Relaxed surfaces of NbCu (Pmmn)

Miller indices refer to the conventional cell with roughly a = 2.8 Å, b = 3.7 Å, c = 5.8 Å. A slab's termination, or an adsorbate's site, needn't be the most stable one. Unless it was free, the lattice is the bulk crystal's, which may come from another functional.

A (110) slab (14 Cu and 14 Nb atoms), relaxed in r2SCAN+rVV10:
28
Lattice="4.6033 0 0 0 5.7521 0 0 0 28.3551" pbc="T T F"
Cu 2.713 0.625 7.504
Nb 0.469 2.078 7.455
Nb 2.77 3.674 7.455
Cu 0.412 5.128 7.504
Nb 3.325 2.046 9.621
Nb 1.023 3.706 9.621
Cu 1.011 0.637 9.693
Cu 3.312 5.115 9.693
Cu 3.77 0.617 11.916
Nb 1.465 2.06 11.924
Nb 3.767 3.692 11.924
Cu 1.468 5.135 11.916
Cu 1.902 0.615 14.178
Nb 4.203 2.047 14.178
Nb 1.902 3.705 14.178
Cu 4.203 5.137 14.178
Cu 0.034 0.617 16.439
Nb 2.338 2.06 16.431
Nb 0.037 3.692 16.431
Cu 2.335 5.135 16.439
Cu 2.793 0.637 18.662
Nb 0.479 2.046 18.734
Nb 2.781 3.706 18.734
Cu 0.491 5.115 18.662
Cu 1.091 0.625 20.851
Nb 3.335 2.078 20.901
Nb 1.033 3.674 20.901
Cu 3.392 5.128 20.851

A (221) slab (20 Cu and 20 Nb atoms), relaxed in r2SCAN+rVV10:
40
Lattice="4.6033 0 0 1.879 11.7245 0 0 0 25.643" pbc="T T F"
Cu 4.546 0.402 7.654
Nb 2.313 1.77 7.857
Nb 4.629 3.366 8.095
Cu 2.285 4.764 8.384
Cu 4.63 6.006 8.591
Nb 2.395 7.426 8.789
Nb 4.769 9.016 9.093
Cu 2.434 10.416 9.318
Cu 4.756 11.612 9.661
Nb 0.6 1.321 9.912
Nb 2.904 2.981 10.215
Cu 5.211 4.349 10.542
Cu 2.949 5.604 10.723
Nb 5.273 6.994 10.941
Nb 2.968 8.659 11.191
Cu 5.262 10.034 11.588
Cu 2.921 11.252 11.895
Nb 3.334 0.926 12.161
Nb 1.03 2.505 12.478
Cu 3.346 3.952 12.712
Cu 1.069 5.153 12.931
Nb 3.385 6.6 13.165
Nb 5.684 8.179 13.482
Cu 3.372 9.578 13.748
Cu 5.635 10.795 14.055
Nb 1.446 0.446 14.452
Nb 3.745 2.11 14.702
Cu 1.466 3.5 14.92
Cu 3.807 4.756 15.101
Nb 1.511 6.124 15.428
Nb 3.815 7.784 15.731
Cu 1.538 9.218 15.982
Cu 3.86 10.413 16.325
Nb 4.249 0.089 16.55
Nb 2.02 1.679 16.854
Cu 4.388 3.099 17.052
Cu 2.13 4.341 17.259
Nb 4.389 5.739 17.548
Nb 2.102 7.335 17.786
Cu 4.472 8.702 17.989

A (211) slab (18 Cu and 18 Nb atoms), relaxed in r2SCAN+rVV10:
36
Lattice="6.7548 0 0 -3.0417 6.7101 0 0 0 26.3931" pbc="T T F"
Nb 4.117 4.571 7.671
Cu 0.113 0.793 8.021
Cu -0.068 3.344 8.33
Nb -0.493 5.932 8.463
Nb 2.283 2.142 8.74
Cu 1.838 4.789 9.086
Cu 4.795 0.578 9.349
Nb 4.566 3.165 9.768
Nb 4.014 5.962 10.054
Cu 0.079 1.916 10.433
Cu -0.093 4.556 10.794
Nb 2.681 0.513 10.972
Nb 2.181 3.285 11.332
Cu 1.898 5.971 11.709
Cu 4.841 1.79 12.08
Nb 4.547 4.467 12.428
Nb 0.363 0.525 12.727
Cu 0.068 3.201 13.032
Cu -0.068 5.823 13.361
Nb 2.678 1.789 13.666
Nb 2.208 4.556 13.965
Cu 4.955 0.524 14.313
Cu 4.857 3.052 14.684
Nb -2.181 5.738 15.061
Nb 0.361 1.8 15.421
Cu 0.093 4.468 15.599
Cu 2.963 0.398 15.96
Nb 2.74 3.062 16.339
Nb 2.189 5.858 16.625
Cu 5.002 1.736 17.044
Cu -1.838 4.235 17.307
Nb 0.759 0.172 17.653
Nb 0.493 3.092 17.93
Cu 0.068 5.679 18.064
Cu 2.929 1.521 18.373
Nb 2.638 4.452 18.723
